Relaxed structures from a DFT study of Al(CH3)2Cl adsorbed on Mo(321)

They can include metastable forms and reference structures, such as a clean host or a free molecule. Learned potentials proposed many of the starting structures, and made any amorphous part.

A slab (AlC2ClH6Mo66), relaxed in rev-vdW-DF2 with the first 30 atoms held:
76
Lattice="9.9571 0 0 -1.9914 11.1768 0 0 0 25" pbc="T T F"
Mo 0 0 6
Mo 7.966 1.863 6
Mo 5.974 3.726 6
Mo 3.983 5.588 6
Mo 1.991 7.451 6
Mo 0 9.314 6
Mo 2.987 0.532 6.841
Mo 0.996 2.395 6.841
Mo 8.961 4.258 6.841
Mo 6.97 6.121 6.841
Mo 4.978 7.983 6.841
Mo 2.987 9.846 6.841
Mo 5.974 1.065 7.683
Mo 3.983 2.927 7.683
Mo 1.991 4.79 7.683
Mo 0 6.653 7.683
Mo 7.966 8.516 7.683
Mo 5.974 10.379 7.683
Mo 8.961 1.597 8.525
Mo 6.97 3.46 8.525
Mo 4.978 5.322 8.525
Mo 2.987 7.185 8.525
Mo 0.996 9.048 8.525
Mo -0.996 10.911 8.525
Mo 3.983 0.266 9.366
Mo 1.991 2.129 9.366
Mo 0 3.992 9.366
Mo 7.966 5.854 9.366
Mo 5.974 7.717 9.366
Mo 3.983 9.58 9.366
Mo 6.99 0.789 10.216
Mo 5.003 2.655 10.218
Mo 3.008 4.519 10.219
Mo 1.016 6.378 10.198
Mo -0.973 8.25 10.214
Mo 6.988 10.106 10.214
Mo 0.042 1.31 11.069
Mo 8.008 3.171 11.063
Mo 6.01 5.037 11.069
Mo 4.025 6.904 11.083
Mo 2.038 8.75 11.069
Mo 0.043 10.623 11.068
Mo 3.029 1.845 11.901
Mo 1.028 3.708 11.913
Mo -0.977 5.583 11.859
Mo 7.011 7.433 11.907
Mo 5.015 9.278 11.925
Mo 3.027 11.145 11.911
Mo 1.988 6.1 12.744
Mo 0.01 7.96 12.747
Mo 7.992 0.523 12.765
Mo 6.003 2.381 12.775
Mo 4.005 4.232 12.769
Mo 7.982 9.834 12.767
Mo 0.968 1.101 13.49
Mo 8.948 2.96 13.472
Mo 7.005 4.788 13.452
Mo 0.948 10.427 13.462
Mo 4.995 6.659 13.563
Mo 2.937 8.537 13.579
Mo 3.961 1.583 14.235
Mo 8.006 7.162 14.217
Mo 5.988 9.063 14.228
Mo 3.979 10.92 14.221
Mo 2.017 3.403 14.268
Mo 0.014 5.344 14.286
Al 2.869 6.377 15.285
H 5.625 5.81 15.587
H 2.161 9.097 15.592
C 4.63 5.825 16.107
C 2.244 8.108 16.129
Cl 1.367 4.707 16.386
H 4.504 4.781 16.433
H 1.211 7.942 16.476
H 4.785 6.481 16.98
H 2.908 8.317 16.984

A slab (AlC2ClH6Mo66), relaxed in rev-vdW-DF2 with the first 30 atoms held:
76
Lattice="9.9571 0 0 -1.9914 11.1768 0 0 0 25" pbc="T T F"
Mo 0 0 6
Mo 7.966 1.863 6
Mo 5.974 3.726 6
Mo 3.983 5.588 6
Mo 1.991 7.451 6
Mo 0 9.314 6
Mo 2.987 0.532 6.841
Mo 0.996 2.395 6.841
Mo 8.961 4.258 6.841
Mo 6.97 6.121 6.841
Mo 4.978 7.983 6.841
Mo 2.987 9.846 6.841
Mo 5.974 1.065 7.683
Mo 3.983 2.927 7.683
Mo 1.991 4.79 7.683
Mo 0 6.653 7.683
Mo 7.966 8.516 7.683
Mo 5.974 10.379 7.683
Mo 8.961 1.597 8.525
Mo 6.97 3.46 8.525
Mo 4.978 5.322 8.525
Mo 2.987 7.185 8.525
Mo 0.996 9.048 8.525
Mo -0.996 10.911 8.525
Mo 3.983 0.266 9.366
Mo 1.991 2.129 9.366
Mo 0 3.992 9.366
Mo 7.966 5.854 9.366
Mo 5.974 7.717 9.366
Mo 3.983 9.58 9.366
Mo 6.992 0.789 10.222
Mo 4.996 2.648 10.211
Mo 3.006 4.515 10.213
Mo 1.014 6.389 10.207
Mo -0.976 8.249 10.213
Mo 6.988 10.113 10.22
Mo 0.041 1.314 11.079
Mo 8.008 3.157 11.072
Mo 6.024 5.025 11.072
Mo 4.024 6.895 11.062
Mo 2.031 8.762 11.066
Mo 0.045 10.626 11.067
Mo 3.007 1.863 11.918
Mo 1.003 3.733 11.864
Mo -0.961 5.573 11.904
Mo 7.004 7.43 11.897
Mo 5.013 9.289 11.911
Mo 3.027 11.153 11.892
Mo 7.992 0.498 12.812
Mo 5.967 2.376 12.768
Mo 3.972 4.247 12.758
Mo 2.006 6.095 12.754
Mo 0.018 7.974 12.762
Mo 7.996 9.831 12.77
Mo 1.007 1.087 13.457
Mo 8.998 2.94 13.533
Mo 6.924 4.819 13.483
Mo 4.939 6.658 13.473
Mo 2.951 8.53 13.486
Mo 0.995 10.407 13.475
Mo 0.034 5.337 14.222
Mo 7.922 7.166 14.214
Mo 5.958 8.988 14.233
Mo 3.974 1.58 14.262
Mo 2.008 3.515 14.304
Mo 4.016 10.834 14.322
Al 7.064 1.919 15.152
H 9.328 3.332 15.869
Cl 3.13 2.679 16.327
C 8.431 2.829 16.309
C 6.286 0.484 16.527
H 3.486 10.888 16.517
H 7.916 3.618 16.882
H 8.842 2.071 16.996
H 7.146 0.054 17.064
H 5.85 1.279 17.16

A slab (AlC2ClH6Mo66), relaxed in rev-vdW-DF2 with the first 30 atoms held:
76
Lattice="9.9571 0 0 -1.9914 11.1768 0 0 0 25" pbc="T T F"
Mo 0 0 6
Mo 7.966 1.863 6
Mo 5.974 3.726 6
Mo 3.983 5.588 6
Mo 1.991 7.451 6
Mo 0 9.314 6
Mo 2.987 0.532 6.841
Mo 0.996 2.395 6.841
Mo 8.961 4.258 6.841
Mo 6.97 6.121 6.841
Mo 4.978 7.983 6.841
Mo 2.987 9.846 6.841
Mo 5.974 1.065 7.683
Mo 3.983 2.927 7.683
Mo 1.991 4.79 7.683
Mo 0 6.653 7.683
Mo 7.966 8.516 7.683
Mo 5.974 10.379 7.683
Mo 8.961 1.597 8.525
Mo 6.97 3.46 8.525
Mo 4.978 5.322 8.525
Mo 2.987 7.185 8.525
Mo 0.996 9.048 8.525
Mo -0.996 10.911 8.525
Mo 3.983 0.266 9.366
Mo 1.991 2.129 9.366
Mo 0 3.992 9.366
Mo 7.966 5.854 9.366
Mo 5.974 7.717 9.366
Mo 3.983 9.58 9.366
Mo 6.99 0.791 10.219
Mo 5.002 2.655 10.222
Mo 3.008 4.515 10.213
Mo 1.013 6.379 10.187
Mo -0.976 8.252 10.215
Mo 6.988 10.108 10.217
Mo 0.042 1.31 11.072
Mo 8.009 3.172 11.065
Mo 6.009 5.035 11.068
Mo 4.031 6.903 11.077
Mo 2.037 8.753 11.063
Mo 0.043 10.625 11.073
Mo 3.029 1.843 11.908
Mo 1.029 3.711 11.91
Mo -0.982 5.586 11.852
Mo 7.005 7.429 11.911
Mo 5.014 9.283 11.926
Mo 3.024 11.145 11.916
Mo 1.983 6.107 12.711
Mo -0.002 7.957 12.732
Mo 7.982 0.528 12.775
Mo 6.004 2.38 12.781
Mo 4.011 4.233 12.782
Mo 7.971 9.837 12.773
Mo 0.962 1.098 13.492
Mo 8.955 2.969 13.479
Mo 7.015 4.795 13.464
Mo 0.946 10.419 13.47
Mo 4.991 6.655 13.55
Mo 2.937 8.522 13.557
Mo 3.955 1.591 14.24
Mo 8.02 7.149 14.219
Mo 5.991 9.06 14.228
Mo 3.967 10.912 14.227
Mo 2.01 3.428 14.272
Mo 0.071 5.335 14.309
Al 2.791 6.114 15.2
H 5.488 5.99 15.726
Cl 2.165 8.23 16.038
C 4.494 5.863 16.227
C 1.312 4.694 16.258
H 1.576 3.635 16.507
H 0.229 4.791 16.521
H 4.522 4.82 16.581
H 1.818 5.28 17.053
H 4.509 6.563 17.078

A slab (AlC2ClH6Mo66), relaxed in rev-vdW-DF2 with the first 30 atoms held:
76
Lattice="9.9571 0 0 -1.9914 11.1768 0 0 0 25" pbc="T T F"
Mo 0 0 6
Mo 7.966 1.863 6
Mo 5.974 3.726 6
Mo 3.983 5.588 6
Mo 1.991 7.451 6
Mo 0 9.314 6
Mo 2.987 0.532 6.841
Mo 0.996 2.395 6.841
Mo 8.961 4.258 6.841
Mo 6.97 6.121 6.841
Mo 4.978 7.983 6.841
Mo 2.987 9.846 6.841
Mo 5.974 1.065 7.683
Mo 3.983 2.927 7.683
Mo 1.991 4.79 7.683
Mo 0 6.653 7.683
Mo 7.966 8.516 7.683
Mo 5.974 10.379 7.683
Mo 8.961 1.597 8.525
Mo 6.97 3.46 8.525
Mo 4.978 5.322 8.525
Mo 2.987 7.185 8.525
Mo 0.996 9.048 8.525
Mo -0.996 10.911 8.525
Mo 3.983 0.266 9.366
Mo 1.991 2.129 9.366
Mo 0 3.992 9.366
Mo 7.966 5.854 9.366
Mo 5.974 7.717 9.366
Mo 3.983 9.58 9.366
Mo 6.989 0.787 10.2
Mo 5.002 2.654 10.216
Mo 3.007 4.516 10.217
Mo 1.019 6.381 10.216
Mo -0.973 8.247 10.217
Mo 6.991 10.098 10.215
Mo 0.048 1.289 11.062
Mo 8.011 3.164 11.069
Mo 6.017 5.032 11.062
Mo 4.022 6.898 11.07
Mo 2.037 8.762 11.073
Mo 0.039 10.627 11.08
Mo 3.013 1.843 11.91
Mo 1.03 3.688 11.915
Mo -0.957 5.575 11.892
Mo 7.007 7.427 11.91
Mo 5.001 9.294 11.887
Mo 3.022 11.162 11.885
Mo 7.971 0.51 12.735
Mo 5.975 2.384 12.744
Mo 3.996 4.256 12.773
Mo 2.021 6.104 12.764
Mo 0.046 7.971 12.777
Mo 7.992 9.815 12.784
Mo 8.919 2.951 13.456
Mo 6.934 4.802 13.477
Mo 4.958 6.668 13.483
Mo 3.006 8.561 13.489
Mo 1.013 10.397 13.483
Mo 0.969 1.03 13.572
Mo 3.962 1.606 14.202
Mo 1.969 3.461 14.226
Mo -0.033 5.313 14.213
Mo 7.981 7.107 14.231
Mo 6.032 8.99 14.3
Mo 4.035 10.937 14.298
Al 8.542 0.203 15.354
H 5.824 0.949 16.075
Cl 0.498 1.142 16.181
C 6.906 0.891 16.411
C 6.757 9.487 16.44
H 7.754 9.025 16.519
H 7.128 1.96 16.563
H 5.973 8.732 16.677
H 6.689 10.187 17.294
H 6.859 0.38 17.386

A slab (AlC2ClH6Mo66), relaxed in rev-vdW-DF2 with the first 30 atoms held:
76
Lattice="9.9571 0 0 -1.9914 11.1768 0 0 0 25" pbc="T T F"
Mo 0 0 6
Mo 7.966 1.863 6
Mo 5.974 3.726 6
Mo 3.983 5.588 6
Mo 1.991 7.451 6
Mo 0 9.314 6
Mo 2.987 0.532 6.841
Mo 0.996 2.395 6.841
Mo 8.961 4.258 6.841
Mo 6.97 6.121 6.841
Mo 4.978 7.983 6.841
Mo 2.987 9.846 6.841
Mo 5.974 1.065 7.683
Mo 3.983 2.927 7.683
Mo 1.991 4.79 7.683
Mo 0 6.653 7.683
Mo 7.966 8.516 7.683
Mo 5.974 10.379 7.683
Mo 8.961 1.597 8.525
Mo 6.97 3.46 8.525
Mo 4.978 5.322 8.525
Mo 2.987 7.185 8.525
Mo 0.996 9.048 8.525
Mo -0.996 10.911 8.525
Mo 3.983 0.266 9.366
Mo 1.991 2.129 9.366
Mo 0 3.992 9.366
Mo 7.966 5.854 9.366
Mo 5.974 7.717 9.366
Mo 3.983 9.58 9.366
Mo 6.989 0.787 10.2
Mo 5.002 2.654 10.216
Mo 3.007 4.516 10.217
Mo 1.019 6.381 10.216
Mo -0.973 8.247 10.217
Mo 6.991 10.098 10.215
Mo 0.048 1.289 11.063
Mo 8.011 3.163 11.069
Mo 6.017 5.032 11.062
Mo 4.022 6.898 11.07
Mo 2.037 8.762 11.073
Mo 0.039 10.627 11.08
Mo 3.013 1.842 11.91
Mo 1.03 3.688 11.915
Mo -0.957 5.575 11.892
Mo 7.007 7.426 11.91
Mo 5.001 9.294 11.886
Mo 3.022 11.162 11.885
Mo 7.971 0.509 12.736
Mo 5.975 2.384 12.745
Mo 3.996 4.256 12.773
Mo 2.021 6.104 12.764
Mo 0.046 7.971 12.777
Mo 7.991 9.815 12.784
Mo 8.919 2.951 13.456
Mo 6.934 4.801 13.477
Mo 4.958 6.668 13.483
Mo 3.006 8.561 13.489
Mo 1.012 10.397 13.483
Mo 0.969 1.03 13.572
Mo 3.962 1.606 14.203
Mo 1.969 3.46 14.226
Mo -0.033 5.313 14.213
Mo 7.981 7.107 14.231
Mo 6.031 8.989 14.3
Mo 4.034 10.936 14.298
Al 8.539 0.203 15.355
H 5.819 0.939 16.077
Cl 0.496 1.138 16.183
C 6.902 0.887 16.413
C 6.754 9.484 16.439
H 7.751 9.021 16.52
H 7.119 1.958 16.565
H 5.97 8.729 16.676
H 6.686 10.185 17.293
H 6.858 0.377 17.389
